Relaxed structures: Fd-3m Y2Ti2O7(100) on I4/mmm Ca2ZnN2(001)

1 cell of Y2Ti2O7(100) on 4 of Ca2ZnN2(001), with [01-1] along [010]; the film is strained by +0.0% and +0.0% in the plane and +0.1% along its normal. The learned potential PET-MAD placed the film on the substrate, for up to three pairs of terminations. DFT then relaxed up to 6 Å on each side of the interface, with the rest of the substrate held and the rest of the film rigid, and the same atoms of each slab alone.

The interface (32 Ca, 32 N, 56 O, 16 Ti, 16 Y and 16 Zn atoms), relaxed in r2SCAN+rVV10:
168
Lattice="7.1265 0 0 0 7.1265 0 0 0 60.48" pbc="T T F"
Ca 0.001 0.002 7.441
Ca 3.565 0.002 7.441
Ca 0.001 3.565 7.441
Ca 3.565 3.565 7.441
N 1.78 1.784 7.683
N 5.343 1.784 7.683
N 1.78 5.347 7.683
N 5.343 5.347 7.683
Zn 1.783 1.784 9.51
Zn 5.346 1.784 9.51
Zn 1.783 5.347 9.51
Zn 5.346 5.347 9.51
N 1.784 1.78 11.329
N 5.347 1.78 11.329
N 1.784 5.343 11.329
N 5.347 5.343 11.329
Ca 0 3.562 11.532
Ca 3.564 3.562 11.532
Ca 0 7.126 11.532
Ca 3.564 7.126 11.532
Ca 1.782 1.782 13.699
Ca 5.345 1.782 13.699
Ca 1.782 5.345 13.699
Ca 5.345 5.345 13.699
N 0 0 13.911
N 3.563 0 13.911
N 0 3.563 13.911
N 3.563 3.563 13.911
Zn 0 0 15.738
Zn 3.563 0 15.738
Zn 0 3.563 15.738
Zn 3.563 3.563 15.738
N 0 0 17.564
N 3.563 0 17.564
N 0 3.563 17.564
N 3.563 3.563 17.564
Ca 1.782 1.782 17.777
Ca 5.345 1.782 17.777
Ca 1.782 5.345 17.777
Ca 5.345 5.345 17.777
Ca 0 0 19.964
Ca 3.563 0 19.964
Ca 0 3.563 19.964
Ca 3.563 3.563 19.964
N 1.782 1.782 20.176
N 5.345 1.782 20.176
N 1.782 5.345 20.176
N 5.345 5.345 20.176
Zn 1.782 1.782 22.003
Zn 5.345 1.782 22.003
Zn 1.782 5.345 22.003
Zn 5.345 5.345 22.003
N 1.782 1.782 23.829
N 5.345 1.782 23.829
N 1.782 5.345 23.829
N 5.345 5.345 23.829
Ca 0 0 24.041
Ca 3.563 0 24.041
Ca 0 3.563 24.041
Ca 3.563 3.563 24.041
Ca 1.799 1.77 26.205
Ca 5.35 1.765 26.24
Ca 1.804 5.357 26.239
Ca 5.354 5.37 26.203
N 0.017 7.123 26.36
N 3.57 7.117 26.392
N 0.009 3.575 26.515
N 3.575 3.575 26.488
Zn 0.058 7.08 28.177
Zn 3.585 7.081 28.217
Zn 0.009 3.647 28.315
Zn 3.697 3.649 28.304
N 0.067 0.058 29.96
N 3.643 0.104 30.009
Ca 1.922 1.866 29.963
N 0.04 3.486 30.149
N 3.799 3.529 30.125
Ca 5.432 1.599 30.367
Ca 5.392 5.518 30.432
Ca 1.827 6.433 31.402
Ti 0.161 3.432 31.97
O 1.683 2.103 32.195
Y 3.546 3.592 32.305
O 5.909 4.619 32.456
O 5.968 2.048 32.596
O 1.49 4.545 32.645
O 3.7 5.711 33.111
O 0.968 0.004 33.485
O 3.648 1.915 33.844
Ti 1.7 1.513 34.092
Y 5.488 5.635 34.339
Ti 5.428 1.982 34.372
Y 2.114 5.554 34.575
O 0.2 2.074 35.105
O 5.224 3.54 35.368
O 5.3 0.483 35.486
O 2.299 0.476 35.637
O 2.314 3.502 35.559
O 0.157 5.512 35.633
O 3.852 5.553 36.138
Y 0.203 3.729 36.793
Ti 3.684 3.725 36.784
Y 0.206 0.141 36.871
Ti 3.764 0.196 36.871
O 3.796 1.962 37.635
O 0.233 1.964 38.087
O 2.342 4.063 38.09
O 5.253 4.07 38.086
O 2.334 6.983 38.084
O 5.256 6.987 38.088
O 0.235 5.524 38.538
Y 2.014 1.964 39.348
Y 5.577 1.962 39.348
Ti 2.018 5.525 39.348
Ti 5.579 5.526 39.347
O 3.798 5.525 40.156
O 3.796 1.964 40.609
O 1.694 4.071 40.612
O 5.907 4.066 40.607
O 1.692 6.986 40.607
O 5.895 6.985 40.611
O 0.233 1.963 41.062
Ti 0.232 0.181 41.869
Y 3.796 0.182 41.871
Ti 0.234 3.745 41.871
Y 3.8 3.745 41.869
O 0.233 5.526 42.68
O 1.69 0.507 43.13
O 5.905 0.5 43.134
O 1.693 3.424 43.133
O 5.897 3.419 43.128
O 3.797 5.527 43.132
O 3.798 1.961 43.582
Ti 2.016 1.963 44.391
Ti 5.581 1.962 44.392
Y 2.014 5.526 44.393
Y 5.577 5.527 44.393
O 0.235 1.962 45.201
O 2.343 0.503 45.651
O 5.258 0.507 45.656
O 2.332 3.421 45.656
O 5.255 3.423 45.652
O 0.232 5.527 45.653
O 3.796 5.526 46.106
Ti 3.92 0.176 46.914
Y 0.252 3.704 46.893
Ti 3.831 3.716 46.885
Y 0.204 0.195 46.951
O 3.783 1.973 47.606
O 5.291 6.856 48.015
O 0.307 1.977 48.232
O 5.35 3.962 48.158
O 2.431 4.022 48.407
O 2.389 7.091 48.361
O 0.383 5.526 48.483
Ti 5.774 5.363 49.348
Y 2.256 1.998 49.388
Ti 2.148 5.635 49.398
Y 5.829 2.267 49.774
O 3.918 5.506 50.03
O 6.054 7.076 50.394
O 6.272 4.24 50.615
O 3.914 1.655 50.759
O 0.644 1.809 51.051
O 1.779 6.313 51.184
Ti 0.205 0.178 51.669
Y 4.217 6.92 51.669
O 6.067 0.037 52.922

The strained slab of Fd-3m Y2Ti2O7(100) alone (56 O, 16 Ti and 16 Y atoms), relaxed in r2SCAN+rVV10:
88
Lattice="7.1265 0 0 0 7.1265 0 0 0 35.84" pbc="T T F"
O 1.563 3.527 6.878
Y 3.399 3.278 8.116
Ti 0.296 3.67 8.126
O 5.857 2.681 8.622
O 6.991 5.306 8.738
O 3.707 5.135 9.047
O 1.375 0.607 9.166
O 1.562 3.439 9.407
O 3.712 1.877 9.767
Y 1.795 5.757 10.013
Ti 1.856 1.723 10.449
Ti 5.486 1.987 10.397
Y 5.37 5.468 10.407
O 0.118 1.879 11.313
O 5.196 0.373 11.387
O 5.239 3.438 11.444
O 2.275 0.315 11.632
O 0.193 5.455 11.558
O 2.336 3.218 11.776
O 3.848 5.454 12.192
Y 0.311 3.679 12.845
Y 0.256 0.055 12.899
Ti 3.802 0.07 12.902
Ti 3.719 3.653 12.88
O 3.83 1.879 13.685
O 0.267 1.88 14.136
O 2.375 3.979 14.139
O 5.286 3.987 14.135
O 2.368 6.899 14.133
O 5.29 6.903 14.137
O 0.268 5.44 14.587
Y 2.048 1.88 15.398
Y 5.611 1.879 15.398
Ti 2.051 5.441 15.397
Ti 5.613 5.442 15.396
O 3.832 5.441 16.206
O 3.829 1.88 16.658
O 1.728 3.987 16.661
O 5.94 3.982 16.656
O 1.726 6.902 16.657
O 5.928 6.901 16.661
O 0.267 1.879 17.111
Ti 0.265 0.097 17.918
Y 3.829 0.098 17.921
Ti 0.268 3.662 17.92
Y 3.833 3.661 17.919
O 0.267 5.442 18.729
O 1.723 0.423 19.18
O 5.938 0.416 19.184
O 1.727 3.34 19.182
O 5.931 3.335 19.177
O 3.83 5.443 19.181
O 3.831 1.877 19.632
Ti 2.049 1.879 20.441
Ti 5.614 1.878 20.442
Y 2.047 5.442 20.442
Y 5.611 5.443 20.442
O 0.269 1.878 21.25
O 2.377 0.419 21.7
O 5.291 0.424 21.706
O 2.365 3.337 21.705
O 5.289 3.339 21.701
O 0.266 5.443 21.703
O 3.83 5.442 22.156
Y 0.285 3.62 22.942
Ti 3.865 3.632 22.935
Y 0.237 0.111 23
Ti 3.953 0.092 22.964
O 3.817 1.889 23.656
O 5.325 6.772 24.064
O 5.384 3.878 24.207
O 0.34 1.893 24.281
O 2.423 7.007 24.41
O 2.464 3.938 24.456
O 0.416 5.442 24.533
Y 2.29 1.914 25.437
Ti 5.807 5.279 25.398
Ti 2.181 5.551 25.447
Y 5.862 2.183 25.824
O 3.952 5.422 26.079
O 6.088 6.992 26.444
O 6.306 4.156 26.664
O 3.948 1.571 26.808
O 0.678 1.725 27.101
O 1.813 6.229 27.233
Ti 0.238 0.094 27.719
Y 4.25 6.836 27.718
O 6.101 7.079 28.972

The interface (32 Ca, 32 N, 56 O, 16 Ti, 16 Y and 16 Zn atoms), relaxed in r2SCAN+rVV10:
168
Lattice="7.1265 0 0 0 7.1265 0 0 0 60.48" pbc="T T F"
Ca 0.001 0.002 6.595
Ca 3.565 0.002 6.595
Ca 0.001 3.565 6.595
Ca 3.565 3.565 6.595
N 1.78 1.784 6.837
N 5.343 1.784 6.837
N 1.78 5.347 6.837
N 5.343 5.347 6.837
Zn 1.783 1.784 8.663
Zn 5.346 1.784 8.663
Zn 1.783 5.347 8.663
Zn 5.346 5.347 8.663
N 1.784 1.78 10.483
N 5.347 1.78 10.483
N 1.784 5.343 10.483
N 5.347 5.343 10.483
Ca 0 3.562 10.686
Ca 3.564 3.562 10.686
Ca 0 7.126 10.686
Ca 3.564 7.126 10.686
Ca 1.782 1.782 12.852
Ca 5.345 1.782 12.852
Ca 1.782 5.345 12.852
Ca 5.345 5.345 12.852
N 0 0 13.065
N 3.563 0 13.065
N 0 3.563 13.065
N 3.563 3.563 13.065
Zn 0 0 14.891
Zn 3.563 0 14.891
Zn 0 3.563 14.891
Zn 3.563 3.563 14.891
N 0 0 16.718
N 3.563 0 16.718
N 0 3.563 16.718
N 3.563 3.563 16.718
Ca 1.782 1.782 16.93
Ca 5.345 1.782 16.93
Ca 1.782 5.345 16.93
Ca 5.345 5.345 16.93
Ca 0 0 19.117
Ca 3.563 0 19.117
Ca 0 3.563 19.117
Ca 3.563 3.563 19.117
N 1.782 1.782 19.33
N 5.345 1.782 19.33
N 1.782 5.345 19.33
N 5.345 5.345 19.33
Zn 1.782 1.782 21.156
Zn 5.345 1.782 21.156
Zn 1.782 5.345 21.156
Zn 5.345 5.345 21.156
N 1.782 1.782 22.982
N 5.345 1.782 22.982
N 1.782 5.345 22.982
N 5.345 5.345 22.982
Ca 0 0 23.195
Ca 3.563 0 23.195
Ca 0 3.563 23.195
Ca 3.563 3.563 23.195
Ca 1.784 1.783 25.389
Ca 5.346 1.783 25.389
Ca 1.781 5.346 25.383
Ca 5.349 5.346 25.383
N 3.565 0.002 25.528
N 0.002 3.561 25.55
N 3.565 3.564 25.553
N 0.002 0.001 25.701
Zn 3.57 7.101 27.348
Zn 0.007 3.582 27.377
Zn 3.57 3.596 27.374
Zn 0.008 0.005 27.545
N 3.576 7.085 29.144
N 0.012 3.619 29.18
N 3.576 3.619 29.177
N 0.013 0.008 29.401
Ca 1.845 1.811 29.508
Ca 5.308 1.811 29.507
Ca 1.81 5.338 29.496
Ca 5.339 5.338 29.496
O 2.022 1.649 31.739
O 5.141 1.65 31.738
Y 0.018 0.989 32.648
Ti 3.582 1.623 32.715
O 3.584 3.113 33.792
O 2.285 0.631 33.98
O 4.886 0.634 33.981
O 0.021 2.639 33.968
O 0.022 6.501 34.441
Y 1.769 2.837 35.2
Y 5.401 2.838 35.199
Ti 1.761 6.651 35.309
Ti 5.41 6.652 35.309
O 3.586 6.453 36.061
O 1.517 4.925 36.259
O 5.655 4.925 36.258
O 1.489 0.868 36.483
O 5.682 0.87 36.484
O 3.585 2.876 36.503
O 0.022 2.902 36.968
Y 3.586 4.713 37.633
Ti 0.022 4.679 37.676
Ti 0.023 1.18 37.827
Y 3.586 1.179 37.776
O 0.022 6.486 38.512
O 1.479 1.467 38.963
O 5.694 1.46 38.967
O 1.482 4.383 38.965
O 5.687 4.379 38.96
O 3.586 6.487 38.964
O 3.587 2.921 39.415
Ti 1.805 2.923 40.224
Ti 5.37 2.922 40.225
Y 1.803 6.486 40.225
Y 5.367 6.487 40.225
O 0.024 2.922 41.033
O 2.133 1.462 41.483
O 5.047 1.467 41.489
O 2.121 4.381 41.488
O 5.045 4.383 41.484
O 0.022 6.487 41.486
O 3.586 6.486 41.939
Y 0.026 1.142 42.746
Ti 3.587 1.142 42.748
Y 0.022 4.705 42.748
Ti 3.584 4.704 42.746
O 3.586 2.922 43.557
O 2.123 0.816 44.005
O 5.046 0.82 44.009
O 0.023 2.924 44.008
O 2.131 5.023 44.011
O 5.042 5.03 44.007
O 0.024 6.484 44.459
Y 1.803 2.923 45.27
Y 5.366 2.922 45.269
Ti 1.807 6.485 45.269
Ti 5.368 6.486 45.268
O 3.588 6.485 46.078
O 1.481 0.819 46.529
O 5.684 0.818 46.533
O 3.585 2.923 46.53
O 1.484 5.031 46.533
O 5.696 5.026 46.528
O 0.022 2.923 46.983
Ti 0.025 4.688 47.651
Y 3.59 4.727 47.755
Ti 0.023 1.061 47.887
Y 3.587 1.151 47.865
O 0.02 6.465 48.48
O 1.478 4.445 49
O 5.694 4.446 49
O 3.584 6.449 49.005
O 1.489 1.365 49.233
O 5.683 1.365 49.235
O 3.587 2.885 49.421
Ti 1.751 3.117 50.195
Ti 5.426 3.116 50.196
Y 1.81 6.405 50.37
Y 5.361 6.404 50.368
O 0.024 2.939 51.055
O 2.296 4.237 51.468
O 4.88 4.236 51.47
O 0.021 6.234 51.544
O 3.585 6.672 51.753
Y 0.02 4.61 52.877
Ti 3.586 5.146 52.883
O 2.025 5.051 53.793
O 5.142 5.052 53.8

The strained slab of Fd-3m Y2Ti2O7(100) alone (56 O, 16 Ti and 16 Y atoms), relaxed in r2SCAN+rVV10:
88
Lattice="7.1265 0 0 0 7.1265 0 0 0 35.84" pbc="T T F"
O 2.038 1.563 6.877
O 5.162 1.565 6.877
Y 0.037 1.087 7.776
Ti 3.6 1.634 7.783
O 3.599 3.143 8.934
O 0.036 2.699 9.139
O 2.31 0.709 9.2
O 4.888 0.707 9.199
O 0.036 6.551 9.62
Y 1.824 2.858 10.303
Y 5.375 2.859 10.303
Ti 1.771 6.707 10.465
Ti 5.428 6.707 10.465
O 3.599 6.471 11.246
O 1.502 4.96 11.443
O 5.695 4.959 11.442
O 1.495 0.907 11.666
O 5.703 0.907 11.666
O 3.599 2.91 11.669
O 0.036 2.929 12.192
Ti 0.039 4.666 12.775
Y 3.606 4.735 12.81
Y 3.598 1.193 12.915
Ti 0.035 1.158 13.01
O 0.035 6.515 13.685
O 1.492 1.496 14.135
O 5.707 1.489 14.139
O 1.495 4.413 14.137
O 5.7 4.408 14.133
O 3.599 6.516 14.136
O 3.6 2.95 14.587
Ti 1.818 2.952 15.396
Ti 5.383 2.951 15.397
Y 1.816 6.515 15.398
Y 5.38 6.516 15.398
O 0.037 2.951 16.206
O 2.146 1.492 16.656
O 5.06 1.496 16.661
O 2.134 4.41 16.661
O 5.058 4.412 16.657
O 0.035 6.516 16.658
O 3.599 6.515 17.111
Y 0.039 1.171 17.919
Ti 3.6 1.171 17.92
Y 0.035 4.734 17.921
Ti 3.597 4.733 17.918
O 3.599 2.952 18.729
O 2.136 0.845 19.177
O 5.059 0.849 19.182
O 0.036 2.953 19.181
O 2.144 5.052 19.184
O 5.055 5.059 19.18
O 0.037 6.513 19.632
Y 1.817 2.953 20.442
Y 5.38 2.951 20.442
Ti 1.82 6.514 20.442
Ti 5.381 6.515 20.441
O 3.601 6.514 21.25
O 1.494 0.849 21.701
O 5.697 0.847 21.705
O 3.598 2.953 21.703
O 1.497 5.06 21.706
O 5.709 5.055 21.7
O 0.035 2.952 22.156
Ti 0.038 4.717 22.824
Y 3.603 4.757 22.927
Y 3.6 1.18 23.038
Ti 0.036 1.091 23.059
O 0.033 6.494 23.653
O 1.491 4.474 24.173
O 5.707 4.475 24.172
O 3.597 6.478 24.177
O 1.502 1.394 24.406
O 5.696 1.394 24.407
O 3.6 2.914 24.594
Ti 1.764 3.146 25.367
Ti 5.439 3.146 25.368
Y 1.823 6.434 25.542
Y 5.373 6.433 25.54
O 0.037 2.968 26.227
O 2.308 4.267 26.64
O 4.893 4.265 26.643
O 0.034 6.263 26.716
O 3.598 6.701 26.925
Y 0.033 4.639 28.05
Ti 3.599 5.175 28.056
O 2.038 5.08 28.965
O 5.155 5.081 28.972
